Relaxed surfaces of La4K4Cs8H3F21 (P-1)

Miller indices refer to the conventional cell with roughly a = 13.7 Å, b = 13.8 Å, c = 13.7 Å, alpha = 59.8°, beta = 60.1°, gamma = 90.0°. A slab's termination, or an adsorbate's site, needn't be the most stable one. Unless it was free, the lattice is the bulk crystal's, which may come from another functional.

A (1-10) slab (32 Cs, 84 F, 12 H, 16 K and 16 La atoms), relaxed in r2SCAN with the first 96 atoms held:
160
Lattice="13.7178 0 0 0.0619 13.7364 0 0 0 35.6355" pbc="T T F"
F 0.508 6.802 12.844
Cs 13.697 10.23 12.811
F 0.107 13.261 12.836
F 7.461 13.677 12.831
Cs 6.879 3.284 12.856
H 6.974 6.418 12.856
Cs 10.313 6.755 12.929
Cs 3.393 13.611 12.897
F 9.885 3.49 13.137
Cs 0.143 3.58 13.11
F 3.37 3.871 13.141
Cs 7.019 10.446 13.117
F 10.317 10.76 13.138
Cs 10.395 0.058 13.182
Cs 3.51 6.903 13.207
F 2.969 10.375 13.152
F 12.099 1.988 14.983
F 5.254 8.844 14.969
F 2.126 1.549 15.121
F 9.027 8.411 15.133
F 4.889 12.142 15.104
F 5.369 2.107 15.17
F 11.732 5.271 15.174
F 12.266 8.991 15.157
La 3.468 3.43 15.419
La 10.327 3.43 15.419
K 0.056 6.875 15.431
K 6.912 6.873 15.443
La 3.499 10.299 15.419
La 10.358 10.299 15.419
K 0.085 13.724 15.394
K 6.942 13.723 15.406
F 8.922 1.59 15.664
F 1.566 4.754 15.667
F 4.81 5.312 15.716
F 2.108 8.456 15.733
F 8.449 11.606 15.68
F 11.688 12.187 15.704
F 8.555 4.873 15.854
F 1.743 11.753 15.868
Cs 3.487 13.694 17.63
F 3.566 2.99 17.696
Cs 6.792 3.281 17.727
F 10.768 3.371 17.701
Cs 10.258 6.803 17.655
F 10.398 9.837 17.7
F 4.028 10.222 17.685
Cs 13.696 10.151 17.72
Cs 10.341 0.106 17.908
Cs 3.604 6.986 17.94
F 6.427 0.059 17.993
H 13.68 0.443 17.981
Cs 0.056 3.577 17.981
F 13.254 6.921 18.006
F 6.89 7.336 18.001
Cs 7.018 10.368 18.026
F 1.819 5.416 19.794
F 8.702 12.271 19.834
F 8.27 1.845 19.983
F 5.636 4.95 19.95
F 8.876 5.628 20.042
F 1.452 8.697 19.958
H 12.385 11.894 20
H 1.955 12.343 20.001
K 3.509 3.462 20.264
K 10.307 3.467 20.285
La 0.061 6.863 20.278
La 6.92 6.863 20.278
K 3.534 10.26 20.27
K 10.332 10.265 20.291
La 0.092 13.732 20.278
La 6.951 13.732 20.278
F 4.965 8.099 20.513
H 11.886 1.384 20.554
H 1.455 1.833 20.555
F 12.388 5.03 20.598
F 8.204 8.777 20.605
F 5.571 11.881 20.572
F 5.138 1.456 20.721
F 12.022 8.311 20.761
Cs 6.822 3.359 22.529
F 0.586 6.806 22.549
F 6.95 6.39 22.554
Cs 10.236 6.741 22.615
Cs 0.066 10.15 22.574
H 0.161 13.284 22.574
Cs 3.5 13.621 22.647
F 7.413 13.668 22.562
Cs 0.144 3.576 22.835
Cs 7.048 10.446 22.828
Cs 10.354 0.033 22.925
F 9.812 3.504 22.87
F 3.442 3.89 22.856
Cs 3.582 6.924 22.9
F 3.072 10.356 22.854
F 10.275 10.737 22.859
F 0.306 6.402 8.302
H 6.315 7.427 8.273
F 7.243 13.325 8.302
F 13.195 0.606 8.36
Cs 3.338 6.828 8.497
Cs 6.876 10.394 8.625
Cs 10.348 13.709 8.598
Cs 0.017 3.45 8.669
F 8.627 1.556 10.439
F 1.744 5.164 10.444
H 5.143 5.285 10.403
La 6.954 6.758 10.441
F 1.798 8.399 10.421
F 8.645 12.043 10.44
F 12.088 12.101 10.373
H 8.801 5.414 10.542
F 1.873 12.271 10.536
La 0.069 13.683 10.53
La 0.079 6.843 10.552
La 6.981 13.724 10.552
K 3.494 3.313 10.719
K 10.33 3.438 10.698
H 8.294 8.669 10.694
K 10.41 10.209 10.7
K 3.458 10.333 10.702
F 1.391 1.828 10.774
F 12.388 4.991 10.827
H 5.328 8.446 10.819
F 5.52 11.91 10.816
F 11.996 1.505 10.905
F 5.217 1.477 11.084
F 12.111 8.353 11.055
F 5.177 1.858 24.742
F 11.98 1.951 24.662
F 5.171 8.824 24.666
F 12.081 8.73 24.8
F 11.749 5.278 24.879
F 8.963 8.483 24.947
F 4.926 12.151 24.943
K 13.697 0.105 24.995
F 2.076 1.612 24.977
K 0.104 6.828 25.001
K 6.872 6.97 24.984
K 6.988 13.713 25.026
La 10.287 3.459 25.148
La 3.503 3.465 25.159
F 1.732 4.921 25.168
F 8.639 5.156 25.247
F 1.731 8.785 25.236
La 3.47 10.324 25.152
La 10.384 10.338 25.163
F 8.628 11.811 25.163
F 1.809 12.007 25.232
F 8.56 1.915 25.295
F 5.219 5.035 25.3
F 12.104 11.903 25.289
Cs 10.383 6.851 27.017
Cs 3.521 13.708 27.046
Cs 6.943 3.503 27.13
Cs 0.101 10.342 27.106
F 4.065 2.813 27.327
F 10.918 9.703 27.34
F 10.035 3.907 27.393
F 3.176 10.746 27.397

A (201) slab (32 Cs, 84 F, 12 H, 16 K and 16 La atoms), relaxed in r2SCAN with the first 64 atoms held:
160
Lattice="13.7571 0 0 0.0012 19.3694 0 0 0 30.3571" pbc="T T F"
F 3.288 2.592 12.984
F 10.166 2.591 12.995
F 3.313 12.274 12.981
F 10.148 12.281 12.957
Cs 6.701 7.278 13.338
Cs 13.565 7.294 13.41
K 3.43 9.698 13.445
K 10.353 9.703 13.416
Cs 13.595 16.873 13.444
Cs 6.68 16.986 13.396
K 3.472 0.026 13.471
K 10.305 0.02 13.5
Cs 7.093 2.429 13.506
La 3.451 4.862 13.458
La 10.329 4.862 13.458
Cs 0.223 12.107 13.521
Cs 7.065 12.219 13.472
La 3.451 14.546 13.458
La 10.33 14.546 13.458
Cs 0.2 2.446 13.578
F 3.613 7.131 13.932
F 10.492 7.132 13.922
F 3.589 16.818 13.936
F 10.512 16.812 13.959
F 5.279 4.434 14.835
F 12.169 14.136 14.832
F 12.143 4.49 14.876
F 5.255 14.193 14.882
F 5.499 0.369 15.062
F 12.327 0.395 15.112
H 5.453 10.063 15.08
F 12.364 10.054 15.07
F 2.055 4.535 15.295
F 8.921 4.523 15.279
F 2.001 14.232 15.252
F 8.943 14.227 15.295
F 1.83 0.401 15.495
F 8.717 0.465 15.529
H 8.715 9.996 15.461
F 1.82 10.098 15.489
F 0.129 7.424 16.404
F 0.127 17.103 16.425
F 7.085 17.127 16.363
H 6.933 7.4 16.457
Cs 3.631 2.438 16.84
La 0.007 0.013 16.894
La 6.886 0.013 16.894
Cs 10.539 2.463 16.851
K 6.876 4.809 16.894
K 0.022 4.861 16.897
Cs 3.236 7.239 16.924
Cs 10.215 7.216 16.919
La 0.008 9.698 16.894
La 6.887 9.698 16.894
Cs 3.558 12.179 16.869
Cs 10.537 12.156 16.864
K 13.751 14.534 16.891
K 6.897 14.586 16.894
Cs 3.234 16.932 16.937
Cs 10.142 16.957 16.949
H 6.84 11.995 17.331
F 6.688 2.268 17.425
F 13.646 2.292 17.364
F 13.644 11.971 17.384
F 5.062 0.098 8.675
H 1.989 0.211 8.691
F 5.022 9.734 8.667
F 11.891 9.654 8.686
F 8.763 9.868 8.717
H 11.801 19.31 8.728
F 8.796 0.189 8.797
F 1.906 9.987 8.797
H 0.261 16.957 9.797
La 0.033 19.31 9.789
F 0.336 7.336 9.895
Cs 3.517 17.305 9.948
La 6.891 0.011 9.99
F 7.056 7.344 9.973
Cs 10.218 7.61 9.996
Cs 3.391 7.67 9.99
La 13.756 9.65 9.969
La 6.88 9.68 9.953
F 6.991 17.035 9.958
Cs 10.398 2.139 10.115
Cs 3.569 2.155 10.103
Cs 3.594 11.834 10.106
Cs 10.411 11.753 10.079
Cs 10.175 17.272 10.107
H 0.011 2.313 10.207
K 6.819 4.862 10.214
K 13.728 4.894 10.229
K 6.849 14.55 10.197
K 13.698 14.48 10.218
F 6.813 2.337 10.423
F 6.767 12.017 10.368
F 13.498 11.963 10.429
F 4.645 5.174 11.458
F 11.544 5.158 11.47
F 4.711 14.819 11.499
F 11.56 14.872 11.493
F 12.085 9.269 11.607
F 5.21 9.422 11.619
F 5.22 19.106 11.644
H 12.199 19.207 11.584
H 1.458 19.126 11.693
F 1.449 9.529 11.83
F 8.403 9.527 11.752
F 8.358 19.157 11.844
F 1.475 5.092 12.234
F 8.392 5.095 12.168
F 1.511 14.709 12.166
F 8.401 14.832 12.161
F 11.788 9.503 18.131
F 4.919 19.116 18.127
H 4.913 9.593 18.159
F 11.816 19.182 18.168
F 4.891 5 18.531
F 11.812 5.001 18.546
F 11.774 14.705 18.523
F 4.929 14.695 18.561
F 1.753 5.222 18.723
F 8.651 5.163 18.713
F 1.777 14.845 18.693
F 8.635 14.941 18.734
F 1.181 9.379 18.903
F 1.204 19.055 18.882
F 8.061 19.083 18.909
H 7.976 9.47 19.004
F 3.194 2.547 19.919
F 10.17 2.567 19.971
F 3.226 12.242 20.002
F 10.164 12.266 19.975
K 3.377 0.018 20.103
K 10.254 0.025 20.124
K 10.274 9.72 20.132
Cs 0.073 2.756 20.247
K 3.352 9.693 20.155
Cs 7.032 2.722 20.279
Cs 0.096 12.451 20.264
Cs 6.974 12.483 20.305
Cs 13.677 16.609 20.304
La 3.414 4.867 20.37
La 10.315 4.905 20.376
Cs 6.758 6.844 20.37
Cs 13.69 6.914 20.364
F 3.66 7.203 20.421
F 10.577 7.234 20.359
La 3.42 14.577 20.384
La 10.306 14.601 20.379
Cs 6.773 16.618 20.355
F 3.643 16.909 20.365
F 10.585 16.927 20.384
F 5.305 4.554 21.58
F 12.202 4.667 21.598
F 5.302 14.375 21.622
F 12.207 14.359 21.577
F 1.559 4.833 21.661
F 8.46 4.851 21.673
F 1.55 14.572 21.652
F 8.45 14.594 21.675

A (-111) slab (32 Cs, 84 F, 12 H, 16 K and 16 La atoms), relaxed in r2SCAN with the first 64 atoms held:
160
Lattice="13.711 0 0 -0.0316 19.4568 0 0 0 30.4724" pbc="T T F"
F 3.487 2.584 13.079
F 3.44 12.316 13.074
Cs 6.769 2.545 13.391
F 10.797 2.593 13.444
K 10.297 0.009 13.512
Cs 0.116 2.339 13.524
La 3.455 4.867 13.524
La 10.311 4.867 13.524
Cs 6.794 7.395 13.524
K 10.324 9.726 13.537
Cs 6.71 12.277 13.497
F 10.781 12.318 13.461
La 3.439 14.596 13.524
La 10.295 14.596 13.524
Cs 6.795 17.197 13.462
K 3.469 19.453 13.497
F 9.824 7.142 13.605
K 3.41 9.739 13.552
Cs 0.083 11.995 13.586
Cs 0.168 16.914 13.552
F 9.809 16.874 13.587
Cs 0.141 7.189 13.658
F 3.423 7.151 13.97
F 3.439 16.875 13.975
F 1.54 4.655 14.821
F 1.499 14.37 14.79
F 8.522 4.436 14.952
F 8.511 14.181 14.965
F 5.598 0.323 15.054
F 12.38 9.418 15.098
F 5.518 10.001 15.096
H 12.357 19.191 15.078
F 4.813 4.588 15.4
F 11.676 5.167 15.385
F 4.76 14.267 15.418
F 11.64 14.84 15.401
H 1.864 0.346 15.522
F 1.789 10.248 15.524
F 8.822 0.224 15.665
F 8.798 9.972 15.653
F 6.88 17.175 16.505
F 6.937 7.438 16.563
Cs 10.195 7.406 16.807
Cs 10.144 17.078 16.806
Cs 10.209 2.607 16.893
F 0.584 7.473 16.869
Cs 10.205 12.347 16.892
K 0.014 14.55 16.948
H 0.424 17.155 16.943
La 0.047 0.004 16.956
La 6.903 0.004 16.956
H 13.35 2.31 16.97
K 0.049 4.915 16.965
K 6.908 4.86 16.961
Cs 3.569 7.119 17.021
La 0.031 9.733 16.956
La 6.887 9.733 16.956
F 13.19 11.992 17.044
K 6.866 14.605 16.952
Cs 3.565 16.859 17.02
Cs 3.629 2.388 17.107
Cs 3.579 12.06 17.106
F 6.893 2.29 17.408
F 6.837 12.027 17.35
H 5.025 9.653 8.696
F 12.237 10.724 8.665
F 5.008 19.377 8.718
F 1.884 0.073 8.765
F 11.82 19.422 8.786
F 8.83 0.173 8.907
F 1.977 9.681 8.904
H 9.03 9.534 8.988
F 13.359 7.409 9.875
La 6.946 9.76 9.87
La 6.876 0.056 10.021
La 0.013 9.743 10.021
La -0.022 19.413 10.032
Cs 3.438 2.049 10.139
Cs 3.453 11.834 10.127
H 6.799 12.131 10.127
Cs 3.338 17.399 10.083
K 0.063 4.913 10.236
K 6.926 4.857 10.229
H 6.956 7.413 10.236
Cs 3.453 7.616 10.198
F 0.106 17.077 10.163
Cs 10.266 17.367 10.238
Cs 10.445 2.077 10.326
F 6.48 2.374 10.299
Cs 10.315 11.889 10.341
K 0.124 14.524 10.303
K 6.94 14.699 10.264
F 7.19 17.197 10.291
F 13.654 2.325 10.385
Cs 10.385 7.43 10.441
F 0.467 12.002 10.666
F 9.079 4.663 11.534
F 9.093 14.481 11.521
F 2.307 14.925 11.511
F 2.194 5.141 11.565
H 5.332 9.616 11.617
F 11.979 9.648 11.613
F 5.201 19.174 11.683
F 12.065 19.276 11.739
F 1.556 19.36 11.806
F 8.321 0.334 11.894
F 1.456 9.294 11.889
H 8.244 9.903 11.862
F 12.156 5.216 12.143
F 5.381 5.08 12.218
F 12.179 14.861 12.172
F 5.42 14.792 12.279
H 11.708 19.415 18.13
F 4.936 9.485 18.226
F 4.886 19.258 18.198
F 11.912 9.342 18.347
F 2.006 4.615 18.616
F 8.823 5.031 18.595
F 1.999 14.261 18.604
F 8.785 14.813 18.622
F 11.975 5.173 18.745
F 5.112 5.044 18.758
F 5.112 14.833 18.772
F 11.977 14.765 18.762
F 1.27 9.965 18.941
F 8.013 9.599 18.997
F 7.975 19.235 19.01
H 1.077 0.115 19.12
F 10.31 12.331 20.012
F 10.386 2.633 20.1
Cs 13.601 12.497 20.147
K 10.239 0.068 20.159
F 3.81 2.476 20.208
Cs 13.581 2.887 20.238
Cs 0.12 7.002 20.218
F 3.231 7.152 20.18
K 3.418 9.689 20.227
K 10.231 9.785 20.169
F 3.867 12.197 20.186
F 3.199 16.859 20.219
K 3.374 19.402 20.229
Cs 6.905 2.808 20.339
Cs 6.939 6.965 20.301
F 10.045 7.304 20.337
Cs 6.915 12.528 20.304
La 10.322 4.992 20.428
La 10.322 14.676 20.432
Cs 0.055 16.601 20.377
Cs 6.92 16.669 20.355
F 10.321 17.014 20.362
La 3.486 4.815 20.465
La 3.475 14.52 20.452
F 1.545 4.776 21.613
F 8.423 4.831 21.649
F 1.541 14.372 21.607
F 5.331 4.967 21.743
F 12.189 5.061 21.694
F 12.158 14.525 21.729
F 8.423 14.57 21.661
F 5.313 14.666 21.744

A (011) slab (16 Cs, 42 F, 6 H, 8 K and 8 La atoms), relaxed in r2SCAN with the first 36 atoms held:
80
Lattice="13.7443 0 0 -6.8467 11.8792 0 0 0 27.6238" pbc="T T F"
F -1.595 3.087 11.96
F 5.277 3.098 11.962
F 3.907 0.082 12.195
F 10.807 0.074 12.177
Cs 10.332 5.815 12.328
Cs 3.566 5.879 12.265
H 1.45 9.266 12.331
F 8.288 9.336 12.275
H 0.447 6.119 12.382
F 7.352 6.176 12.43
H -1.798 8.502 12.393
F 5.105 8.492 12.406
Cs 0.052 0.163 12.564
Cs 6.9 0.206 12.566
F 2.062 2.74 12.752
F 8.938 2.76 12.751
K 0.006 3.975 13.836
K 6.881 4.005 13.809
K -3.43 9.976 13.831
K 3.497 9.971 13.837
F -2.004 5.251 14.946
F 4.862 5.26 14.928
Cs 6.842 7.837 15.061
F -0.531 1.795 15.154
F 6.383 1.855 15.206
Cs -0.012 7.872 15.164
F -5.019 11.433 15.284
F 1.845 11.425 15.273
Cs 3.39 2.153 15.392
Cs 10.247 2.152 15.402
F -3.9 7.944 15.418
F 2.986 7.957 15.439
F 5.527 10.524 15.39
F -1.385 10.577 15.376
F 8.521 4.918 15.62
F 1.622 4.922 15.669
K -3.064 6.234 8.625
K -0.119 11.346 8.779
H -1.566 8.855 9.324
F 11.652 1.235 9.362
F 5.026 1.179 9.464
Cs 0.065 3.381 9.509
H 1.163 9.222 9.467
Cs 6.797 3.942 9.687
F 6.702 9.773 9.654
F 9.85 4.056 9.811
H -0.891 6.109 9.822
F 8.824 7.273 9.837
Cs 3.891 10.25 9.772
Cs -4.106 10.265 9.786
F 2.926 3.977 9.936
F 5.466 6.494 9.928
F 8.405 0.99 10.034
F 1.592 1.003 10.117
La -0.083 7.966 10.936
La 3.454 2.036 11.008
La 10.301 2.045 10.984
La 6.89 7.93 10.998
La 3.429 6.028 16.622
La -0.045 0.08 16.658
La 6.902 0.065 16.661
La -3.369 5.94 16.669
F 5.268 7.024 17.538
F -2.087 4.18 17.558
Cs -3.581 10.195 17.61
F 8.322 1.617 17.749
Cs 6.59 4.054 17.742
Cs 3.821 9.778 17.728
F 1.557 1.233 17.802
F 3.654 4.063 17.78
F -2.01 7.496 17.796
F 7.217 10.02 17.794
F 5.071 0.601 17.858
F 11.778 0.762 17.894
F 0.757 10.128 17.982
Cs 0.686 3.864 18.227
F 1.837 6.767 18.22
F 9.201 5.1 18.489
K 10.273 2.655 18.951
K -0.011 8.105 19.117
